Relaxed structures: amorphous Si58Al30La12 oxide

A learned potential made each cell by melting and quenching, and DFT then relaxed it at 0 K.

A cell of the glass, with its volume free (Al11La5O66Si21), relaxed in r2SCAN+rVV10:
103
Lattice="11.2465 0 0 0 11.2465 0 0 0 11.2465" pbc="T T T"
Al 8.115 2.985 0.047
La 8.997 10.243 0.18
O 2.468 1.096 0.265
O 6.496 2.067 0.253
O 1.578 4.07 0.261
O 6.566 10.77 0.314
O 3.868 7.73 0.547
La 1.378 6.624 0.682
Si 6.147 0.781 1.254
O 8.351 3.477 1.669
O 4.696 0.662 1.869
Al 3.029 1.049 1.933
Al 1.241 3.304 1.853
Al 4.355 3.864 1.862
O 4.002 5.584 2.014
Si 4.357 7.176 2.002
O 8.576 8.688 2.119
O 5.936 7.527 2.209
O 0.188 1.968 2.275
O 2.928 2.847 2.295
O 10.592 10.548 2.274
O 7.254 1.132 2.408
O 0.757 4.94 2.419
O 5.826 3.407 2.606
O 0.551 8.035 2.594
Si 7.313 2.783 2.679
O 1.904 0.091 2.841
Al 10.223 8.945 2.902
Si 0.336 0.472 2.957
O 3.213 7.898 2.957
Si 7.333 7.917 2.967
O 8.126 6.587 3.498
Si 1.772 7.896 3.715
Si 0.635 5.161 4.041
O 7.95 2.9 4.164
O 6.956 8.788 4.246
O 10.397 5.686 4.385
O 1.701 6.366 4.38
O 11.065 0.457 4.516
O 9.922 8.315 4.535
Si 9.264 6.798 4.642
O 0.872 3.77 4.761
O 1.627 8.819 5.006
Si 6.08 8.793 5.649
O 5.412 10.263 5.615
La 10.64 2.365 5.674
Si 7.402 2.923 5.671
O 4.941 7.64 5.712
O 5.88 3.282 5.892
O 8.667 6.567 6.101
O 7.882 1.488 6.278
O 8.455 3.97 6.317
La 11.193 9.71 6.46
O 3.487 3.875 6.634
La 2.921 7.31 6.616
O 4.283 1.36 6.715
Al 4.472 10.931 6.838
O 7.107 8.667 6.884
Si 4.728 2.866 6.986
O 0.37 0.537 7.241
Si 8.564 5.363 7.163
O 3.068 9.85 7.293
O 1.098 2.863 7.383
O 1.671 5.564 7.432
O 8.966 10.721 7.504
Si 2.194 4.095 7.583
Si 8.264 0.913 7.756
O 9.906 5.162 8.002
O 7.248 5.562 8.08
Al 8.205 9.166 8.07
O 9.406 2.025 8.24
O 0.952 8.457 8.243
Si 1.121 1.47 8.293
O 9.688 8.233 8.264
O 5.224 3.17 8.468
O 5.117 10.264 8.495
O 7.063 0.944 8.804
O 2.535 0.958 8.808
Si 3.677 9.495 8.767
O 3.867 7.907 8.898
O 2.609 3.61 9.097
Si 10.985 8.112 9.263
O 7.586 9.662 9.62
O 0.283 1.725 9.671
Al 9.937 5.392 9.704
Si 7.12 5.501 9.714
Al 6.256 10.916 9.745
Si 10.019 2.224 9.751
O 11.202 6.59 10.014
O 4.776 0.967 10.129
Al 5.539 2.698 10.099
O 3.111 10.129 10.142
Si 3.202 0.528 10.232
O 7.045 3.909 10.171
O 5.82 6.246 10.218
O 8.482 6.086 10.342
Al 4.3 6.955 10.285
O 9.821 3.727 10.362
O 2.984 5.801 10.364
Si 2.871 4.195 10.54
O 10.786 9.045 10.579
O 9.069 1.452 10.818
O 4.259 3.6 11.217

A cell of the glass, with its volume free (Al10La4O63Si21), relaxed in r2SCAN+rVV10:
98
Lattice="10.9298 0 0 0 10.9298 0 0 0 10.9298" pbc="T T T"
O 10.897 2.471 0.325
O 4.248 7.937 0.307
O 6.54 8.942 0.373
O 7.809 6.517 0.464
O 2.102 6.419 0.678
O 10.328 9.139 0.713
O 6.094 1.363 1.184
O 3.28 1.534 1.191
Si 5.294 8.75 1.348
O 9.628 5.393 1.45
Si 10.872 1.815 1.821
O 4.587 10.034 1.936
O 0.734 0.407 2.007
Al 4.795 2.179 2.004
Si 8.198 6.172 1.983
O 4.695 3.918 2.138
Al 0.257 9.572 2.125
O 9.349 1.518 2.223
Al 1.916 6.934 2.345
O 1.758 8.703 2.381
O 5.595 7.746 2.628
O 0.45 3.117 2.772
Al 10.604 4.808 2.792
O 7.348 5.137 2.824
O 8.04 10.174 2.88
O 3.499 6.351 2.951
O 8.477 7.431 3.014
La 2.933 10.721 3.082
O 0.851 5.926 3.206
Si 8.426 0.793 3.334
Si 4.008 4.778 3.294
O 7.152 1.776 3.459
Si 8.784 8.919 3.633
O 10.37 9.2 3.614
O 4.64 1.531 3.699
Si 4.752 7.219 3.926
O 2.927 3.893 4.045
Al 1.451 3.121 4.326
O 9.679 4.614 4.301
O 5.06 5.54 4.348
O 3.615 8.334 4.501
Si 6.008 1.532 4.574
O 1.362 1.415 4.665
O 9 0.653 4.841
La 7.366 5.43 4.986
O 5.931 7.595 5.154
O 8.397 8.957 5.234
O 6.31 0.257 5.515
O 6.189 2.901 5.506
O 2.827 10.571 5.6
O 0.826 3.974 5.814
Si 10.368 4.885 5.771
Al 7.93 10.583 5.841
Si 3.079 8.971 5.934
Si 1.815 0.838 6.124
O 10.325 6.45 6.081
O 1.743 8.326 6.463
Si 5.577 7.934 6.714
La 10.464 8.586 6.716
O 9.394 4.191 6.844
O 2.475 2.056 6.91
O 4.372 9 6.9
O 0.698 0.144 7.084
Si 6.394 3.011 7.113
O 4.904 6.534 7.286
Al 1.744 3.543 7.396
O 6.911 4.517 7.381
O 8.568 10.629 7.486
O 2.771 4.895 7.551
O 6.833 8.31 7.591
O 7.622 2.111 7.717
O 4.96 2.815 7.799
Al 8.469 4.66 8.213
Si 3.795 5.856 8.256
Si 8.309 0.878 8.532
O 0.67 3.255 8.73
Al 0.526 0.187 8.834
O 8.354 6.193 8.962
O 9.864 1.36 9.105
O 3.14 7.021 9.134
O 10.716 9.532 9.054
Si 4.742 3.404 9.31
O 4.753 5.029 9.334
Si 10.461 2.853 9.746
La 6.408 7.416 9.695
O 7.364 0.571 9.803
O 9.309 4.028 9.751
O 1.839 0.669 9.866
O 3.332 2.859 9.868
O 4.618 0.616 10.024
O 6.046 2.85 10.086
O 10.577 7.025 10.074
Si 0.111 8.538 10.336
O 1.741 8.712 10.433
Si 6.066 1.242 10.542
Si 3.182 1.328 10.483
Al 9.286 5.92 10.485
Si 2.788 7.491 10.649

A cell of the glass, with its volume free (Al12La4O66Si21), relaxed in r2SCAN+rVV10:
103
Lattice="11.1543 0 0 0 11.1543 0 0 0 11.1543" pbc="T T T"
O 2.434 7.866 0.035
O 6.052 5.425 0.381
Al 7.535 6.533 0.431
O 9.445 2.533 0.505
O 2.753 5.16 0.648
Si 6.214 9.463 0.704
O 7.102 8.137 0.848
O 4.644 9.153 0.923
Si 0.683 10.628 1.001
Si 3.084 8.79 1.153
O 0.353 1.054 1.291
O 2.258 10.236 1.355
O 6.843 10.551 1.801
O 2.632 2.844 1.912
Al 10.043 1.874 1.997
Si 2.331 4.424 1.994
Si 5.96 5.209 2.01
O 11.002 9.691 2.017
O 0.699 4.559 2.089
O 7.592 5.692 2.132
O 4.533 0.441 2.466
O 5.119 6.398 2.588
O 2.908 8.11 2.649
O 5.72 3.791 2.66
Al 3.236 1.505 2.775
Si 5.961 0.016 3.055
O 9.248 0.774 3.057
O 10.008 3.217 3.23
O 9.901 5.981 3.223
La 9.033 9.745 3.26
Si 10.829 4.618 3.352
O 2.904 5.117 3.407
Si 8.329 6.165 3.537
Al 3.734 6.809 3.506
O 6.568 1.353 3.773
O 7.779 7.65 3.834
O 2.292 0.671 4.052
Al 5.63 2.812 4.089
O 6.137 9.945 4.08
La 1.567 9.53 4.2
O 3.917 2.423 4.341
O 0.479 4.729 4.736
O 7.89 5.135 4.655
O 4.828 7.605 4.804
Al 6.414 8.385 4.754
La 8.701 1.935 5.109
Al 2.096 5.163 5.094
O 2.57 6.882 5.058
O 10.645 9.094 5.094
Si 3.035 1.425 5.335
O 6.39 3.344 5.545
O 8.953 10.894 5.683
O 2.974 9.207 5.93
Si 3.649 7.782 5.989
O 0.367 0.139 6.072
Si 7.269 4.61 6.081
O 4.026 0.542 6.208
O 1.934 2.141 6.246
O 7.117 8.562 6.285
Si 10.284 10.174 6.293
O 10.463 2.488 6.625
O 2.817 4.688 6.564
O 6.424 5.813 6.694
O 8.493 3.942 6.849
Si 0.573 1.539 6.931
O 4.243 7.127 7.312
O 5.258 9.887 7.588
Si 6.65 9.08 7.713
Si 4.158 11.032 7.712
Al 10.069 3.998 7.769
O 10.417 9.771 7.832
Si 5.591 6.447 7.955
O 0.739 4.006 8.118
Si 2.283 4.539 8.078
O 7.725 10.122 8.303
O 9.886 5.646 8.392
O 2.81 10.453 8.362
O 0.741 1.219 8.511
O 4.632 1.146 8.645
O 6.406 7.713 8.618
O 2.981 3.267 8.867
O 5.332 5.26 8.962
O 2.467 5.834 9.003
O 9.812 2.984 9.239
Al 1.761 0.117 9.412
Al 10.453 9.406 9.534
Si 3.844 2.136 9.67
O 10.871 7.777 9.746
O 7.977 1.151 9.844
Si 10.256 6.29 9.81
Si 7.84 10.707 9.81
O 7.473 3.685 10.176
Al 5.854 4.216 10.22
Si 8.602 2.589 10.25
O 2.631 1.294 10.413
La 0.682 3.079 10.424
O 9.125 10.02 10.488
O 6.421 10.239 10.468
O 0.616 10.383 10.483
O 0.341 5.481 10.599
Al 1.984 6.272 10.611
O 4.834 2.895 10.654
O 8.968 6.261 10.793

A cell of the glass, with its volume free (Al10La4O63Si21), relaxed in r2SCAN+rVV10:
98
Lattice="11.2857 0 0 0 11.2857 0 0 0 11.2857" pbc="T T T"
O 5.201 5.821 0.126
O 9.9 1.83 0.385
O 2.793 4.94 0.381
O 8.636 4.147 0.507
Si 1.355 8.826 0.697
Si 7.659 9.137 0.732
Si 6.519 0.826 0.943
O 7.128 10.627 1.042
O 9.265 9.145 1.095
Si 4.219 5.088 1.226
O 0.403 10.019 1.183
Si 8.978 2.811 1.333
O 7.477 2.07 1.613
O 4.917 3.714 1.655
O 6.938 8.044 1.728
O 2.141 8.104 1.863
Si 10.318 9.934 2.062
O 5.429 0.979 2.161
O 4.078 6.05 2.507
O 9.863 0.06 2.605
Al 5.807 2.692 2.721
O 9.792 2.894 2.711
O 4.788 8.936 3.066
Si 6.275 8.307 3.152
Al 3.069 8.553 3.224
Al 10.646 1.472 3.307
O 10.622 8.929 3.324
O 1.072 1.093 3.481
O 2.538 10.147 3.716
O 7.138 9.522 3.797
O 6.733 3.513 4.095
Al 4.566 6.124 4.143
O 6.225 6.953 4.143
La 4.801 0.022 4.212
O 4.647 2.325 4.188
Si 1.669 0.021 4.509
O 3.32 7.382 4.62
O 8.868 7.442 4.645
Si 9.964 8.569 4.74
O 7.327 0.691 4.754
O 10.125 1.51 4.984
Si 7.601 10.445 5.032
Si 5.426 3.387 5.172
O 4.685 4.812 5.215
O 9.191 10.011 5.296
Al 7.601 6.57 5.42
O 2.875 0.506 5.545
O 0.57 10.732 5.541
La 8.375 2.709 5.816
O 11.122 8.306 5.817
Al 10.33 0.089 5.929
O 8.296 5.124 6.137
O 6.451 10.04 6.137
Si 3.099 7.63 6.253
O 3.013 9.186 6.541
O 5.947 2.811 6.588
O 1.76 6.803 6.657
O 6.992 7.375 6.804
O 4.387 6.981 6.949
Si 0.375 7.518 7.103
Al 2.908 10.834 7.055
O 9.337 0.524 7.277
O 10.339 3.806 7.342
Al 9.39 5.243 7.527
O 1.7 2.466 7.637
O 10.473 6.598 7.622
O 4.599 11.279 7.576
Si 5.922 10.335 7.668
Si 5.726 7.435 7.755
O 9.125 9.306 8.191
Al 0.445 3.464 8.287
O 5.514 8.937 8.327
O 1.721 11.174 8.26
Si 8.744 10.827 8.446
O 7.109 11.132 8.432
O 0.778 8.385 8.454
Si 1.716 1.377 8.856
La 5.013 2.112 9.018
O 5.904 6.461 9.002
O 8.758 5.456 9.164
O 0.128 1.877 9.431
O 8.85 2.63 9.409
O 1.19 4.537 9.449
O 3.983 4.582 9.392
O 2.568 6.725 9.636
O 9.419 0.066 9.835
O 2.943 1.676 9.825
O 6.442 4.031 9.823
La 9.441 7.709 9.764
Si 1.612 7.997 9.789
Si 5.408 5.269 9.92
Si 9.892 1.601 10.078
Al 8.186 4.097 10.107
Si 2.544 5.124 10.059
O 7.57 8.595 10.536
O 2.294 9.203 10.66
O 6.046 1.213 10.778
O 0.458 7.743 11.002

A cell of the glass, with its volume free (Al11La5O66Si21), relaxed in r2SCAN+rVV10:
103
Lattice="11.2632 0 0 0 11.2632 0 0 0 11.2632" pbc="T T T"
O 10.9 2.143 0.029
Al 6.598 2.398 0.166
O 8.194 9.983 0.253
O 5.781 11.033 0.45
O 2.213 2.612 0.693
Si 4.234 10.644 0.667
La 9.071 3.978 0.832
O 2.32 5.534 0.839
O 7.748 1.26 0.962
O 6.2 8.081 1.133
Si 7.254 11.002 1.112
O 9.767 6.32 1.279
Al 0.638 2.176 1.548
O 6.664 3.548 1.541
Al 2.701 4.015 1.666
La 1.107 7.512 1.941
O 3.881 10.737 2.222
O 0.763 0.671 2.393
O 10.272 2.767 2.424
O 4.218 3.963 2.399
O 3.185 7.67 2.618
O 7.173 10.353 2.606
Al 6.802 8.567 2.661
Si 5.618 3.32 2.775
O 1.459 3.498 2.81
O 8.456 7.992 3.009
O 5.546 1.72 3.076
O 0.049 5.563 3.1
Al 9.654 6.436 3.058
O 10.61 9.872 3.085
O 8.562 5.084 3.252
Al 4.324 0.531 3.567
Si 0.047 11.242 3.628
O 5.59 8.238 3.831
Si 4.092 7.689 3.939
Si 9.562 8.878 3.926
Si 9.991 2.557 4
Si 0.793 4.44 3.972
O 6.225 4.061 4.111
O 10.527 7.595 4.126
O 10.085 0.951 4.246
O 3.015 1.329 4.394
Si 7.753 4.382 4.447
O 8.471 2.865 4.557
La 7.521 0.296 4.722
O 4.197 6.209 4.656
O 11.013 3.503 4.817
O 0.994 11.017 4.928
O 5.232 11.028 4.873
O 1.862 5.066 4.985
O 3.189 8.57 5.046
O 8.799 9.747 4.996
Si 2.17 0.696 5.588
Si 3.262 5.436 5.713
O 7.92 5.291 5.763
O 3.886 4.235 6.522
O 1.51 1.809 6.598
Si 3.182 8.345 6.636
Al 4.945 10.619 6.552
O 3.106 11.056 6.574
O 2.906 6.672 6.841
O 6.831 10.792 6.858
O 4.488 9.039 7.291
Si 7.952 5.458 7.371
O 1.943 8.699 7.674
O 7.071 2.047 7.773
O 7.852 6.996 7.81
O 0.057 6.36 7.92
O 9.219 4.557 7.953
Si 6.664 0.511 8.134
O 6.839 4.565 8.105
O 5.023 0.409 8.183
Si 1.43 2.241 8.157
Al 1.579 7.004 8.181
La 4.9 3.361 8.304
O 0.789 3.66 8.402
Al 10.851 4.887 8.641
Al 8.174 3.168 8.694
O 2.885 2.009 8.905
La 2.887 10.606 8.929
O 0.678 1.022 8.999
O 9.619 2.209 8.958
O 8.625 9.18 8.991
Si 7.82 7.796 9.226
O 7.468 0.16 9.477
O 2.387 6.578 9.62
O 6.306 8.06 9.767
Si 10.587 1.367 9.894
Si 8.627 10.413 10.018
O 10.053 11.119 10.138
O 3.54 4.194 10.214
O 8.695 6.992 10.319
O 7.657 3.319 10.368
O 10.501 5.192 10.379
O 5.109 2.231 10.608
Al 3.357 2.235 10.675
Si 3.184 5.702 10.688
O 3.278 0.34 11.005
O 4.558 6.531 10.999
Si 10.155 6.697 10.99
O 0.075 7.76 11.102
Si 5.321 7.947 11.087
O 4.15 9.186 11.073

A cell of the glass, with its volume free (Al12La4O66Si21), relaxed in r2SCAN+rVV10:
103
Lattice="11.2763 0 0 0 11.2763 0 0 0 11.2763" pbc="T T T"
O 0.67 3.715 0.009
Si 5.751 4.665 0.026
Al 9.217 0.772 0.131
Si 3.831 10.715 0.085
O 4.021 9.091 0.22
O 5.003 0.456 0.466
O 7.579 1.063 0.501
O 7.125 4.146 0.659
Si 9.839 8.849 0.794
O 9.707 4.339 0.852
O 9.714 10.472 0.944
O 2.524 11.016 0.982
O 4.537 4.415 1.076
O 10.431 1.556 1.243
Si 6.388 0.452 1.387
Al 0.093 3.017 1.487
O 8.53 8.13 1.487
La 5.732 8.165 1.638
Si 8.313 4.45 1.71
O 11.041 8.385 1.712
O 3 6.464 1.788
La 1.948 8.506 1.763
O 6.551 10.166 1.754
Al 10.455 0.11 2.319
O 1.707 2.214 2.265
Si 3.875 5.261 2.335
O 7.974 5.897 2.394
Al 2.171 0.534 2.494
O 6.141 1.402 2.689
O 8.36 3.374 2.872
Si 8.509 7.332 2.94
O 0.722 10.977 2.948
O 0.252 4.01 2.985
O 3.979 9.18 2.99
O 9.018 0.455 3.225
O 5.086 5.919 3.225
O 3.062 4.174 3.347
Si 1.632 3.371 3.45
Al 7.063 2.529 3.59
O 3.512 0.495 3.703
O 9.839 7.107 3.806
O 7.359 8.143 3.778
Si 4.147 10.279 4.143
O 5.876 3.56 4.405
O 5.641 10.368 4.72
Si 8.774 0.551 4.783
Al 5.637 5.285 4.766
O 1.638 2.635 4.939
Al 7.022 9.368 5.039
O 7.713 1.776 5.125
O 10.83 9.123 5.167
Si 10.357 7.605 5.265
O 10.25 0.869 5.44
La 4.174 2.436 5.361
O 3.153 9.858 5.364
O 8.366 10.411 5.392
O 6.89 6.048 5.633
O 4.208 5.058 5.827
O 0.389 6.775 5.775
Al 0.454 1.739 5.981
O 1.092 0.067 6.178
Al 10.726 10.489 6.172
O 9.16 7.295 6.321
O 6.878 8.508 6.648
Si 2.458 10.565 6.619
Si 7.621 6.973 6.716
Al 7.716 2.349 6.9
O 8.864 3.606 7.084
O 3.344 0.61 7.182
O 6.047 2.862 7.277
Si 3.693 5.277 7.343
Si 0.635 6.313 7.303
O 0.028 2.546 7.407
O 2.227 5.954 7.466
O 8.194 0.91 7.64
O 10.996 5.069 7.605
O 2.248 9.48 7.731
O 10.213 10.425 7.762
O 3.731 3.723 7.911
Si 10.246 3.668 7.893
O 5.445 10.667 7.86
O 7.461 6.456 8.228
O 4.589 6.195 8.312
Al 6.596 9.437 8.252
O 0.332 7.475 8.406
Si 4.309 0.268 8.508
Si 5.102 3.087 8.592
Si 9.023 11.148 8.577
O 7.977 10.007 9.057
O 4.722 1.659 9.177
Al 6.06 6.678 9.209
La 3.234 8.226 9.248
O 5.669 8.366 9.262
O 9.946 3.708 9.504
O 3.514 10.802 9.732
O 9.674 0.691 9.795
O 5.616 3.979 9.822
Si 0.021 7.51 10.017
O 10.87 6.019 10.443
O 10.071 8.464 10.505
Si 10.645 4.471 10.74
O 1.425 7.962 10.694
O 5.876 6.252 10.928
